Relaxed structures from a DFT study of a vacancy of O in free-standing monolayer BiOCl

They can include metastable forms and reference structures, such as a clean host or a free molecule. Learned potentials proposed many of the starting structures, and made any amorphous part.

A slab (Bi50Cl50O49, charge +2), relaxed in r2SCAN+rVV10:
149
Lattice="19.2536 0 0 0 19.2536 0 0 0 21" pbc="T T F"
Cl 3.788 0.071 7.821
Cl 15.469 0.068 7.819
Cl 3.783 3.78 7.82
Cl 15.469 3.777 7.816
Cl -0.001 0.042 7.898
Cl 7.699 0.005 7.866
Cl 11.548 0.004 7.865
Cl 0.002 3.802 7.896
Cl 7.699 3.848 7.865
Cl 11.554 3.847 7.864
Cl -0.002 7.669 7.875
Cl 3.82 7.667 7.872
Cl 7.684 7.684 7.876
Cl 11.569 7.685 7.875
Cl 15.434 7.672 7.871
Cl 0.001 11.552 7.857
Cl 3.854 11.55 7.858
Cl 7.694 11.55 7.871
Cl 11.558 11.552 7.871
Cl 15.4 11.554 7.858
Cl 0.001 15.438 7.877
Cl 3.822 15.435 7.874
Cl 7.685 15.417 7.876
Cl 11.567 15.419 7.877
Cl 15.432 15.437 7.874
Bi 2.125 1.928 9.089
Bi 17.13 1.924 9.087
Bi 5.866 1.925 9.232
Bi 13.388 1.926 9.231
Bi 1.904 5.766 9.242
Bi 5.787 5.779 9.248
Bi 9.626 5.772 9.24
Bi 13.467 5.78 9.246
Bi 17.352 5.765 9.24
Bi 1.94 9.626 9.206
Bi 5.784 9.629 9.22
Bi 9.629 9.622 9.234
Bi 13.474 9.629 9.22
Bi 17.317 9.626 9.206
Bi 1.939 13.479 9.207
Bi 5.782 13.476 9.22
Bi 9.627 13.483 9.234
Bi 13.473 13.475 9.22
Bi 17.315 13.478 9.208
Bi 1.901 17.342 9.245
Bi 5.785 17.326 9.249
Bi 9.627 17.332 9.241
Bi 13.469 17.326 9.248
Bi 17.353 17.341 9.244
Bi 9.627 1.924 9.251
O 3.874 1.925 10.444
O 15.38 1.924 10.443
O 5.779 0.009 10.505
O 13.475 0.008 10.504
O 1.833 0.088 10.503
O 17.421 0.089 10.503
O 7.712 1.926 10.517
O 11.543 1.926 10.516
O 1.833 3.761 10.5
O 5.779 3.842 10.504
O 13.476 3.842 10.501
O 17.419 3.761 10.499
O 9.628 3.858 10.515
O 3.81 5.735 10.499
O 15.444 5.736 10.497
O 7.694 5.777 10.504
O 11.562 5.777 10.503
O 1.917 7.705 10.496
O 5.758 7.682 10.499
O 9.628 7.698 10.51
O 13.497 7.683 10.497
O 17.336 7.705 10.494
O 0 9.638 10.482
O 3.852 9.619 10.494
O 7.694 9.618 10.499
O 11.56 9.619 10.499
O 15.402 9.62 10.493
O 1.932 11.552 10.484
O 5.775 11.551 10.488
O 9.627 11.552 10.499
O 13.479 11.552 10.488
O 17.322 11.553 10.485
O 0.001 13.467 10.482
O 3.852 13.484 10.494
O 7.694 13.485 10.499
O 11.56 13.486 10.499
O 15.401 13.485 10.494
O 1.919 15.399 10.497
O 5.758 15.421 10.499
O 9.626 15.405 10.511
O 13.496 15.422 10.499
O 17.336 15.399 10.498
O 7.693 17.328 10.506
O 11.559 17.328 10.505
O 3.812 17.369 10.502
O 15.443 17.369 10.5
O 9.627 19.248 10.515
O -0.001 5.802 10.554
O 0 17.301 10.558
Bi 0.001 11.55 11.748
Bi 3.839 0.023 11.758
Bi 15.418 0.025 11.758
Bi 3.839 3.829 11.758
Bi 15.417 3.828 11.755
Bi 7.701 3.862 11.792
Bi 11.554 3.863 11.791
Bi 3.855 7.712 11.751
Bi 7.706 7.707 11.778
Bi 11.551 7.707 11.778
Bi 15.403 7.71 11.75
Bi 0.002 7.791 11.767
Bi 3.849 11.552 11.758
Bi 7.698 11.553 11.764
Bi 11.558 11.553 11.764
Bi 15.406 11.552 11.758
Bi -0.001 15.31 11.77
Bi 3.852 15.392 11.752
Bi 7.703 15.398 11.778
Bi 11.549 15.398 11.778
Bi 15.4 15.394 11.752
Bi 7.702 19.241 11.793
Bi 11.556 19.241 11.792
Bi -0.001 4.055 11.913
Bi 0.003 19.047 11.918
Cl 1.87 1.929 13.1
Cl 5.742 1.928 13.124
Cl 9.627 1.928 13.142
Cl 13.511 1.926 13.123
Cl 17.38 1.926 13.1
Cl 5.741 5.745 13.126
Cl 13.513 5.747 13.124
Cl 9.629 5.78 13.14
Cl 1.922 9.625 13.134
Cl 5.76 9.608 13.123
Cl 9.628 9.618 13.127
Cl 13.494 9.61 13.122
Cl 17.332 9.624 13.133
Cl 1.924 13.477 13.135
Cl 5.761 13.492 13.123
Cl 9.627 13.483 13.128
Cl 13.492 13.492 13.123
Cl 17.332 13.479 13.135
Cl 9.625 17.325 13.141
Cl 5.743 17.359 13.126
Cl 13.508 17.359 13.126
Cl 1.858 5.716 13.18
Cl 17.395 5.719 13.179
Cl 1.862 17.385 13.184
Cl 17.394 17.385 13.183

A slab (Bi50Cl50O49), relaxed in r2SCAN+rVV10:
149
Lattice="19.2536 0 0 0 19.2536 0 0 0 21" pbc="T T F"
Cl 7.696 0.009 7.847
Cl 11.543 0.012 7.833
Cl 15.432 0.065 7.819
Cl 15.46 3.803 7.837
Cl 11.55 3.858 7.837
Cl 11.563 7.692 7.848
Cl 15.418 7.687 7.849
Cl 7.706 11.538 7.849
Cl 11.558 11.539 7.843
Cl 15.402 11.545 7.846
Cl 3.868 15.387 7.843
Cl 7.711 15.391 7.841
Cl 11.551 15.403 7.836
Cl 15.394 15.401 7.835
Cl 19.247 15.393 7.836
Cl 0.017 19.243 7.824
Cl 0.017 3.848 7.852
Cl 3.839 3.873 7.883
Cl 7.687 3.86 7.853
Cl 3.839 7.7 7.861
Cl 7.695 7.702 7.853
Cl 19.248 7.7 7.862
Cl 3.844 11.543 7.857
Cl -0.001 11.55 7.852
Cl 3.875 19.24 7.86
Bi 5.716 1.923 9.237
Bi 9.595 1.928 9.225
Bi 13.437 1.924 9.218
Bi 17.252 1.929 9.197
Bi 1.94 5.785 9.249
Bi 5.765 5.773 9.242
Bi 9.616 5.776 9.234
Bi 13.471 5.782 9.237
Bi 17.338 5.786 9.243
Bi 1.925 9.637 9.247
Bi 5.777 9.63 9.244
Bi 9.626 9.625 9.235
Bi 13.479 9.632 9.23
Bi 17.331 9.636 9.238
Bi 1.921 13.484 9.244
Bi 5.775 13.479 9.238
Bi 9.627 13.474 9.228
Bi 13.483 13.48 9.224
Bi 17.336 13.489 9.235
Bi 1.937 17.325 9.228
Bi 5.77 17.327 9.225
Bi 9.617 17.328 9.223
Bi 13.469 17.32 9.222
Bi 17.347 17.334 9.222
Bi 1.782 1.921 9.328
O 5.769 0.001 10.498
O 9.62 0.004 10.489
O 13.469 0.008 10.479
O 17.291 0.01 10.464
O 3.822 1.93 10.527
O 7.69 1.929 10.496
O 11.54 1.93 10.488
O 15.396 1.935 10.465
O 13.473 3.849 10.492
O 17.349 3.828 10.498
O 1.915 3.885 10.535
O 5.762 3.852 10.512
O 9.62 3.856 10.497
O 3.848 5.787 10.518
O 7.695 5.779 10.503
O 11.555 5.777 10.492
O 15.414 5.764 10.498
O 19.244 5.781 10.532
O 1.918 7.708 10.519
O 5.769 7.708 10.515
O 9.627 7.699 10.504
O 13.487 7.692 10.497
O 17.33 7.705 10.504
O 3.847 9.628 10.513
O 7.704 9.624 10.502
O 11.56 9.619 10.497
O 15.403 9.625 10.503
O 19.25 9.639 10.509
O 9.634 11.545 10.497
O 1.922 11.559 10.509
O 5.777 11.55 10.509
O 13.48 11.551 10.492
O 17.325 11.56 10.501
O 3.85 13.476 10.501
O 7.712 13.467 10.498
O 11.554 13.474 10.494
O 15.401 13.483 10.493
O 19.25 13.491 10.503
O 1.926 15.411 10.503
O 5.792 15.389 10.498
O 9.628 15.402 10.487
O 13.469 15.409 10.481
O 17.326 15.418 10.488
O 3.878 17.303 10.501
O 7.703 17.33 10.497
O 11.55 17.332 10.485
O 15.39 17.331 10.481
O 19.25 17.358 10.473
O 1.99 19.192 10.501
Bi 0.009 0.176 11.671
Bi 15.395 19.241 11.75
Bi 7.7 0.004 11.756
Bi 11.545 0 11.751
Bi 3.852 3.837 11.779
Bi 7.695 3.846 11.764
Bi 15.394 3.843 11.753
Bi 11.546 3.85 11.759
Bi 19.25 3.926 11.8
Bi 0.002 7.742 11.78
Bi 3.859 7.712 11.776
Bi 7.701 7.699 11.772
Bi 11.549 7.702 11.765
Bi 15.399 7.711 11.759
Bi 3.852 11.564 11.774
Bi 7.707 11.553 11.767
Bi 11.556 11.554 11.76
Bi 15.404 11.566 11.763
Bi 19.251 11.589 11.772
Bi 3.851 15.411 11.776
Bi 7.701 15.403 11.759
Bi 11.55 15.402 11.752
Bi 15.409 15.418 11.758
Bi 0.003 15.475 11.764
Bi 3.859 19.24 11.776
Cl 9.627 1.927 13.145
Cl 13.476 1.93 13.135
Cl 13.489 5.761 13.147
Cl 13.486 9.614 13.148
Cl 9.639 13.471 13.147
Cl 13.474 13.481 13.143
Cl 17.316 13.489 13.145
Cl 1.947 17.295 13.14
Cl 9.635 17.335 13.141
Cl 13.475 17.337 13.138
Cl 17.293 17.328 13.117
Cl 1.934 1.904 13.181
Cl 5.783 1.932 13.162
Cl 17.323 1.906 13.152
Cl 1.857 5.745 13.178
Cl 17.371 5.717 13.159
Cl 5.775 5.782 13.163
Cl 9.633 5.777 13.152
Cl 1.913 9.632 13.165
Cl 5.775 9.625 13.16
Cl 9.638 9.618 13.153
Cl 17.319 9.626 13.158
Cl 1.92 13.479 13.151
Cl 5.79 13.465 13.156
Cl 5.793 17.311 13.156

A slab (Bi50Cl50O49), relaxed in r2SCAN+rVV10:
149
Lattice="19.2536 0 0 0 19.2536 0 0 0 21" pbc="T T F"
Cl 7.698 0.002 7.841
Cl 11.551 0.003 7.839
Cl 15.429 0.032 7.847
Cl 0 3.857 7.836
Cl 7.696 3.853 7.842
Cl 11.554 3.851 7.839
Cl 3.846 7.7 7.847
Cl 7.696 7.702 7.845
Cl 11.557 7.701 7.845
Cl 15.406 7.699 7.845
Cl 7.699 11.547 7.848
Cl 11.554 11.548 7.847
Cl -0.001 15.395 7.848
Cl 3.855 15.397 7.846
Cl 7.7 15.397 7.844
Cl 11.553 15.4 7.844
Cl 15.4 15.398 7.845
Cl 0.003 19.241 7.829
Cl 3.833 0.02 7.853
Cl 3.822 3.832 7.857
Cl 15.438 3.82 7.85
Cl 19.251 7.703 7.851
Cl 0.001 11.549 7.853
Cl 3.845 11.548 7.853
Cl 15.407 11.549 7.853
Bi 5.757 1.925 9.226
Bi 9.622 1.925 9.222
Bi 13.481 1.926 9.224
Bi 17.342 1.926 9.249
Bi 1.931 5.784 9.235
Bi 5.775 5.778 9.232
Bi 9.627 5.775 9.227
Bi 13.481 5.779 9.233
Bi 17.333 5.784 9.233
Bi 1.921 9.631 9.244
Bi 5.774 9.628 9.236
Bi 9.628 9.627 9.232
Bi 13.481 9.627 9.235
Bi 17.333 9.63 9.243
Bi 1.921 13.478 9.245
Bi 5.774 13.477 9.237
Bi 9.627 13.475 9.232
Bi 13.482 13.477 9.235
Bi 17.335 13.479 9.244
Bi 1.926 17.325 9.232
Bi 5.773 17.324 9.23
Bi 9.625 17.327 9.226
Bi 13.479 17.323 9.231
Bi 17.334 17.325 9.233
Bi 1.88 1.926 9.271
O 5.773 0.003 10.493
O 9.626 0 10.489
O 13.478 0.004 10.491
O 3.833 1.927 10.497
O 7.7 1.926 10.49
O 11.55 1.926 10.489
O 15.415 1.927 10.488
O 5.772 3.848 10.495
O 13.479 3.847 10.492
O 1.938 3.869 10.503
O 9.626 3.852 10.491
O 17.32 3.858 10.497
O -0.001 5.763 10.507
O 3.855 5.781 10.501
O 7.698 5.776 10.492
O 11.556 5.776 10.491
O 15.4 5.777 10.498
O 1.922 7.698 10.506
O 5.775 7.702 10.501
O 9.627 7.698 10.497
O 13.48 7.699 10.498
O 17.331 7.698 10.504
O 0 9.628 10.51
O 3.849 9.624 10.507
O 7.702 9.625 10.499
O 11.553 9.624 10.499
O 15.404 9.624 10.505
O 9.628 11.549 10.498
O 1.924 11.553 10.509
O 5.774 11.55 10.504
O 13.48 11.551 10.502
O 17.329 11.553 10.508
O 0 13.482 10.51
O 3.849 13.478 10.506
O 7.704 13.474 10.499
O 11.551 13.475 10.499
O 15.404 13.479 10.505
O 1.923 15.409 10.505
O 5.781 15.399 10.498
O 9.627 15.403 10.494
O 13.474 15.403 10.496
O 17.331 15.41 10.503
O 3.863 17.318 10.499
O 7.699 17.328 10.493
O 11.554 17.329 10.492
O 15.393 17.322 10.496
O 0 17.353 10.495
O 1.957 19.229 10.495
O 17.301 19.24 10.49
Bi 0.002 0.098 11.707
Bi 0.002 3.83 11.743
Bi 7.702 0.003 11.755
Bi 11.55 0.002 11.755
Bi 7.704 3.846 11.756
Bi 11.551 3.847 11.755
Bi 15.398 3.85 11.762
Bi 3.86 3.85 11.766
Bi 0.003 7.696 11.774
Bi 3.854 7.704 11.768
Bi 7.704 7.699 11.763
Bi 11.551 7.699 11.762
Bi 15.403 7.701 11.766
Bi -0.001 11.563 11.776
Bi 3.853 11.555 11.772
Bi 7.704 11.551 11.765
Bi 11.553 11.552 11.765
Bi 15.402 11.556 11.771
Bi 0.002 15.441 11.772
Bi 3.851 15.408 11.771
Bi 7.703 15.404 11.762
Bi 11.552 15.403 11.761
Bi 15.405 15.41 11.769
Bi 3.859 19.248 11.767
Bi 15.396 19.25 11.763
Cl 5.783 1.927 13.15
Cl 9.625 1.927 13.145
Cl 13.471 1.926 13.146
Cl 1.894 5.747 13.148
Cl 17.353 5.742 13.143
Cl 9.627 5.774 13.147
Cl 13.478 5.77 13.15
Cl 1.925 17.336 13.14
Cl 9.627 17.332 13.145
Cl 17.327 17.341 13.136
Cl 1.936 1.92 13.171
Cl 17.315 1.921 13.167
Cl 5.776 5.773 13.152
Cl 1.925 9.619 13.158
Cl 5.776 9.621 13.154
Cl 9.628 9.621 13.151
Cl 13.478 9.62 13.153
Cl 17.328 9.62 13.156
Cl 1.925 13.48 13.156
Cl 5.78 13.475 13.154
Cl 9.627 13.475 13.15
Cl 13.473 13.476 13.153
Cl 17.326 13.481 13.155
Cl 5.782 17.327 13.153
Cl 13.472 17.33 13.15

A slab (Bi50Cl50O49), relaxed in r2SCAN+rVV10:
149
Lattice="19.2536 0 0 0 19.2536 0 0 0 21" pbc="T T F"
Cl 3.837 0.032 7.848
Cl 7.702 0.011 7.842
Cl 11.553 0.011 7.843
Cl 15.412 0.028 7.85
Cl 7.695 3.859 7.847
Cl 11.561 3.86 7.848
Cl 0 15.393 7.844
Cl 3.859 15.397 7.844
Cl 7.705 15.401 7.844
Cl 11.549 15.4 7.844
Cl 15.394 15.397 7.845
Cl -0.001 19.245 7.826
Cl 3.809 3.836 7.866
Cl 15.443 3.84 7.869
Cl -0.001 3.857 7.853
Cl 0.001 7.705 7.867
Cl 3.838 7.697 7.858
Cl 7.693 7.698 7.854
Cl 11.561 7.699 7.854
Cl 15.416 7.696 7.859
Cl 3.848 11.545 7.856
Cl 7.701 11.541 7.852
Cl 11.553 11.541 7.852
Cl 15.406 11.545 7.857
Cl 0 11.551 7.858
Bi 5.763 1.924 9.229
Bi 9.628 1.929 9.226
Bi 13.496 1.924 9.23
Bi 1.926 5.786 9.249
Bi 5.773 5.778 9.241
Bi 9.628 5.778 9.234
Bi 13.482 5.778 9.242
Bi 17.326 5.786 9.249
Bi 1.924 9.637 9.248
Bi 5.775 9.633 9.241
Bi 9.627 9.628 9.239
Bi 13.479 9.633 9.242
Bi 17.331 9.637 9.249
Bi 1.918 13.487 9.246
Bi 5.772 13.481 9.237
Bi 9.627 13.476 9.234
Bi 13.482 13.481 9.238
Bi 17.336 13.487 9.247
Bi 1.923 17.33 9.23
Bi 5.776 17.326 9.228
Bi 9.628 17.329 9.226
Bi 13.479 17.326 9.228
Bi 17.33 17.329 9.23
Bi 1.889 1.925 9.27
Bi 17.377 1.926 9.277
O 5.773 0.006 10.492
O 9.627 0.004 10.491
O 13.482 0.006 10.493
O 3.835 1.934 10.498
O 7.701 1.93 10.492
O 11.554 1.93 10.493
O 15.421 1.934 10.502
O 5.77 3.85 10.502
O 1.911 3.86 10.521
O 9.627 3.855 10.497
O 13.484 3.85 10.504
O 17.342 3.862 10.523
O 0.001 5.781 10.537
O 3.846 5.778 10.511
O 7.697 5.778 10.498
O 11.557 5.778 10.499
O 15.408 5.778 10.512
O 1.921 7.708 10.516
O 5.769 7.701 10.508
O 9.627 7.699 10.506
O 13.485 7.702 10.509
O 17.333 7.709 10.517
O 0 9.64 10.515
O 3.851 9.627 10.514
O 7.699 9.624 10.504
O 11.554 9.624 10.505
O 15.403 9.628 10.515
O 9.627 11.548 10.502
O 1.926 11.56 10.512
O 5.775 11.554 10.506
O 13.479 11.553 10.507
O 17.328 11.56 10.513
O 0 13.49 10.511
O 3.851 13.482 10.504
O 7.705 13.474 10.501
O 11.548 13.474 10.501
O 15.403 13.482 10.505
O 1.924 15.415 10.502
O 5.785 15.403 10.494
O 9.627 15.406 10.492
O 13.468 15.402 10.496
O 17.33 15.415 10.504
O 3.867 17.319 10.495
O 7.701 17.333 10.492
O 11.553 17.333 10.493
O 15.386 17.318 10.497
O 0 17.361 10.484
O 1.972 19.232 10.49
O 17.28 19.228 10.492
Bi -0.001 0.157 11.684
Bi 7.704 0.004 11.755
Bi 11.55 0.005 11.756
Bi 3.857 3.841 11.769
Bi 7.702 3.847 11.761
Bi 11.552 3.847 11.762
Bi 15.397 3.841 11.772
Bi 0.001 3.916 11.802
Bi 0 7.739 11.785
Bi 3.857 7.711 11.771
Bi 7.703 7.701 11.771
Bi 11.551 7.701 11.771
Bi 15.397 7.711 11.773
Bi 0.001 11.586 11.78
Bi 3.851 11.565 11.775
Bi 7.702 11.556 11.769
Bi 11.551 11.556 11.769
Bi 15.403 11.565 11.776
Bi 3.848 15.416 11.771
Bi 7.701 15.405 11.76
Bi 11.552 15.405 11.761
Bi 15.405 15.415 11.773
Bi 0 15.471 11.771
Bi 3.858 19.243 11.768
Bi 15.396 19.243 11.769
Cl 9.627 1.927 13.148
Cl 1.946 17.325 13.133
Cl 9.627 17.338 13.145
Cl 17.309 17.325 13.135
Cl 1.935 1.912 13.172
Cl 5.781 1.932 13.15
Cl 13.472 1.933 13.152
Cl 17.319 1.911 13.174
Cl 1.876 5.737 13.171
Cl 17.379 5.739 13.171
Cl 5.773 5.773 13.157
Cl 9.627 5.776 13.152
Cl 13.48 5.774 13.158
Cl 1.926 9.632 13.167
Cl 5.775 9.621 13.158
Cl 9.627 9.62 13.156
Cl 13.479 9.621 13.159
Cl 17.328 9.632 13.168
Cl 1.929 13.486 13.155
Cl 5.786 13.478 13.155
Cl 9.627 13.475 13.152
Cl 13.468 13.478 13.156
Cl 17.326 13.485 13.156
Cl 5.785 17.327 13.151
Cl 13.468 17.325 13.153

A slab (Bi50Cl50O49, charge +1, net moment 1 μB), relaxed in r2SCAN+rVV10:
149
Lattice="19.2536 0 0 0 19.2536 0 0 0 21" pbc="T T F"
Cl 3.79 0.059 7.842
Cl 15.462 0.055 7.845
Cl 3.78 3.79 7.845
Cl 15.468 3.789 7.846
Cl 7.703 0.004 7.852
Cl 11.547 0.003 7.852
Cl 11.552 3.849 7.852
Cl 19.251 3.844 7.866
Cl 7.7 3.851 7.853
Cl 3.832 7.684 7.862
Cl 7.689 7.694 7.862
Cl 11.562 7.694 7.864
Cl 15.418 7.69 7.862
Cl 19.252 7.688 7.87
Cl 0.001 11.55 7.861
Cl 3.849 11.55 7.86
Cl 7.696 11.55 7.861
Cl 11.556 11.55 7.862
Cl 15.403 11.551 7.862
Cl 0 15.41 7.865
Cl 3.839 15.413 7.86
Cl 7.692 15.407 7.861
Cl 11.559 15.408 7.862
Cl 15.412 15.412 7.86
Cl -0.001 19.248 7.861
Bi 2.018 1.93 9.178
Bi 5.82 1.926 9.23
Bi 9.63 1.926 9.232
Bi 13.439 1.926 9.229
Bi 17.243 1.931 9.182
Bi 1.92 5.779 9.241
Bi 5.783 5.782 9.242
Bi 9.629 5.776 9.233
Bi 13.476 5.782 9.244
Bi 17.34 5.779 9.239
Bi 1.928 9.632 9.23
Bi 5.778 9.631 9.229
Bi 9.628 9.625 9.236
Bi 13.477 9.63 9.23
Bi 17.325 9.63 9.231
Bi 1.93 13.48 9.229
Bi 5.779 13.477 9.229
Bi 9.628 13.478 9.235
Bi 13.478 13.476 9.23
Bi 17.326 13.481 9.23
Bi 1.919 17.333 9.233
Bi 5.783 17.325 9.241
Bi 9.629 17.329 9.233
Bi 13.474 17.323 9.241
Bi 17.337 17.334 9.233
O 1.91 0.021 10.495
O 5.78 0.008 10.495
O 13.474 0.007 10.494
O 17.343 0.02 10.496
O 3.855 1.927 10.467
O 7.708 1.927 10.502
O 11.547 1.927 10.502
O 15.4 1.926 10.469
O 1.895 3.822 10.502
O 5.778 3.845 10.498
O 13.477 3.845 10.496
O 17.355 3.825 10.501
O 9.628 3.858 10.501
O -0.001 5.779 10.535
O 3.835 5.761 10.501
O 7.695 5.779 10.497
O 11.56 5.779 10.498
O 15.417 5.764 10.503
O 1.918 7.702 10.506
O 5.765 7.692 10.5
O 9.627 7.699 10.506
O 13.488 7.694 10.502
O 17.335 7.704 10.507
O 0 9.633 10.502
O 3.851 9.621 10.504
O 7.696 9.622 10.5
O 11.556 9.623 10.501
O 15.403 9.622 10.505
O 1.929 11.554 10.5
O 5.773 11.552 10.497
O 9.626 11.55 10.501
O 13.481 11.552 10.499
O 17.326 11.554 10.502
O 0.001 13.477 10.499
O 3.851 13.484 10.502
O 7.698 13.479 10.501
O 11.555 13.479 10.501
O 15.402 13.484 10.503
O 1.92 15.406 10.503
O 5.77 15.411 10.499
O 9.627 15.404 10.504
O 13.484 15.41 10.5
O 17.334 15.404 10.504
O 0.001 17.331 10.523
O 3.843 17.341 10.498
O 7.696 17.327 10.498
O 11.557 17.326 10.499
O 15.41 17.339 10.497
O 9.627 19.25 10.501
Bi 3.849 0.008 11.762
Bi 15.407 0.009 11.763
Bi 3.854 3.84 11.765
Bi 15.408 3.842 11.765
Bi 0.003 3.943 11.823
Bi 7.706 3.855 11.773
Bi 11.555 3.856 11.772
Bi 0.002 7.746 11.776
Bi 3.857 7.709 11.76
Bi 7.706 7.703 11.772
Bi 11.552 7.704 11.773
Bi 15.402 7.708 11.762
Bi 0 11.558 11.769
Bi 3.852 11.555 11.768
Bi 7.701 11.552 11.767
Bi 11.555 11.553 11.767
Bi 15.404 11.554 11.769
Bi 0.001 15.375 11.769
Bi 3.855 15.401 11.759
Bi 7.705 15.402 11.771
Bi 11.551 15.4 11.772
Bi 15.402 15.401 11.759
Bi 0.002 19.187 11.8
Bi 11.554 19.25 11.772
Bi 7.704 19.25 11.772
Cl 1.931 1.923 13.142
Cl 5.768 1.929 13.133
Cl 9.625 1.928 13.141
Cl 13.486 1.927 13.131
Cl 17.318 1.92 13.137
Cl 5.76 5.761 13.14
Cl 9.625 5.779 13.142
Cl 13.49 5.763 13.142
Cl 1.923 9.623 13.15
Cl 5.765 9.616 13.14
Cl 9.624 9.621 13.141
Cl 13.484 9.617 13.14
Cl 1.922 13.482 13.146
Cl 5.767 13.485 13.139
Cl 9.625 13.479 13.141
Cl 13.482 13.484 13.14
Cl 17.332 13.481 13.148
Cl 5.764 17.341 13.138
Cl 9.624 17.326 13.142
Cl 13.486 17.341 13.139
Cl 1.875 17.391 13.147
Cl 17.378 17.39 13.145
Cl 1.862 5.709 13.158
Cl 17.384 5.713 13.157
Cl 17.331 9.623 13.151

A slab (Bi50Cl50O49), relaxed in HSE06:
149
Lattice="19.2772 0 0 0 19.2772 0 0 0 21" pbc="T T F"
Cl 7.717 0.006 7.846
Cl 11.559 0.018 7.829
Cl 15.46 0.099 7.798
Cl 15.498 3.795 7.819
Cl 11.565 3.866 7.836
Cl 11.584 7.697 7.847
Cl 15.442 7.696 7.849
Cl 7.723 11.544 7.846
Cl 11.578 11.547 7.84
Cl 0 11.564 7.85
Cl 15.419 11.555 7.842
Cl 3.889 15.395 7.838
Cl 7.733 15.402 7.837
Cl 11.571 15.424 7.832
Cl 15.408 15.417 7.831
Cl 19.268 15.408 7.828
Cl 0.037 19.273 7.832
Cl 0.03 3.836 7.874
Cl 3.868 3.909 7.882
Cl 7.7 3.872 7.854
Cl 3.842 7.709 7.861
Cl 7.709 7.713 7.853
Cl 19.269 7.712 7.864
Cl 3.849 11.551 7.853
Cl 3.921 19.238 7.851
Bi 5.698 1.916 9.248
Bi 9.588 1.931 9.237
Bi 13.422 1.922 9.227
Bi 17.204 1.941 9.174
Bi 5.766 5.771 9.25
Bi 9.619 5.781 9.246
Bi 9.636 9.635 9.246
Bi 13.491 9.65 9.237
Bi 17.349 9.65 9.244
Bi 5.785 13.495 9.247
Bi 9.639 13.488 9.238
Bi 13.502 13.499 9.232
Bi 17.359 13.511 9.241
Bi 1.95 17.342 9.235
Bi 5.779 17.343 9.228
Bi 9.625 17.348 9.234
Bi 13.478 17.333 9.234
Bi 17.382 17.358 9.232
Bi 1.952 5.787 9.264
Bi 13.473 5.796 9.251
Bi 17.356 5.8 9.261
Bi 1.93 9.648 9.253
Bi 5.788 9.642 9.253
Bi 1.926 13.498 9.252
Bi 1.73 1.914 9.356
O 9.63 0.003 10.492
O 13.483 0.008 10.476
O 17.307 0.018 10.453
O 3.834 1.93 10.541
O 7.695 1.93 10.501
O 11.55 1.932 10.493
O 15.403 1.944 10.456
O 17.374 3.83 10.501
O 1.91 3.897 10.549
O 5.765 3.859 10.516
O 9.628 3.86 10.5
O 13.485 3.856 10.493
O 3.852 5.797 10.522
O 7.705 5.786 10.51
O 11.568 5.786 10.495
O 15.434 5.77 10.501
O 19.262 5.803 10.545
O 1.92 7.723 10.525
O 5.775 7.722 10.521
O 9.639 7.708 10.509
O 13.505 7.7 10.5
O 17.349 7.721 10.508
O 3.853 9.64 10.515
O 7.715 9.635 10.504
O 11.577 9.628 10.5
O 15.419 9.637 10.505
O 19.273 9.655 10.509
O 1.924 11.575 10.509
O 5.788 11.562 10.512
O 9.65 11.555 10.5
O 13.496 11.566 10.492
O 17.345 11.577 10.501
O 3.858 13.486 10.499
O 7.729 13.476 10.5
O 11.569 13.49 10.496
O 15.419 13.499 10.491
O 19.275 13.51 10.5
O 1.935 15.428 10.505
O 5.811 15.395 10.5
O 9.643 15.418 10.487
O 13.482 15.43 10.479
O 17.346 15.44 10.487
O 3.9 17.306 10.501
O 7.718 17.347 10.501
O -0.001 17.367 10.459
O 11.565 17.353 10.485
O 15.408 17.354 10.48
O 2.019 19.188 10.501
O 5.777 19.271 10.496
Bi 0.017 0.221 11.648
Bi 7.708 0.001 11.749
Bi 15.405 3.85 11.74
Bi 15.41 7.732 11.75
Bi 11.564 15.417 11.747
Bi 11.558 19.275 11.748
Bi 15.419 19.251 11.737
Bi 3.851 3.827 11.77
Bi 7.696 3.847 11.761
Bi 11.556 3.856 11.758
Bi 19.265 4 11.826
Bi 3.872 7.729 11.767
Bi 7.707 7.705 11.769
Bi 11.556 7.714 11.763
Bi 0.005 7.783 11.775
Bi 3.858 11.581 11.766
Bi 7.717 11.567 11.761
Bi 11.571 11.57 11.755
Bi 15.424 11.587 11.755
Bi 19.274 11.618 11.764
Bi 3.861 15.427 11.774
Bi 7.711 15.419 11.753
Bi 15.436 15.441 11.752
Bi 0.012 15.512 11.754
Bi 3.865 19.25 11.768
Cl 13.491 1.936 13.137
Cl 17.372 1.897 13.132
Cl 13.49 13.495 13.147
Cl 17.331 13.503 13.147
Cl 17.29 17.331 13.12
Cl 9.653 17.356 13.147
Cl 13.494 17.363 13.14
Cl 1.928 1.888 13.174
Cl 5.795 1.938 13.173
Cl 9.64 1.928 13.151
Cl 1.83 5.744 13.202
Cl 17.409 5.709 13.182
Cl 5.786 5.796 13.171
Cl 9.649 5.786 13.159
Cl 13.508 5.763 13.153
Cl 1.911 9.645 13.172
Cl 5.782 9.634 13.168
Cl 9.657 9.626 13.16
Cl 13.506 9.62 13.154
Cl 17.339 9.639 13.165
Cl 1.924 13.486 13.155
Cl 5.805 13.471 13.163
Cl 9.66 13.482 13.154
Cl 1.975 17.279 13.152
Cl 5.811 17.316 13.164
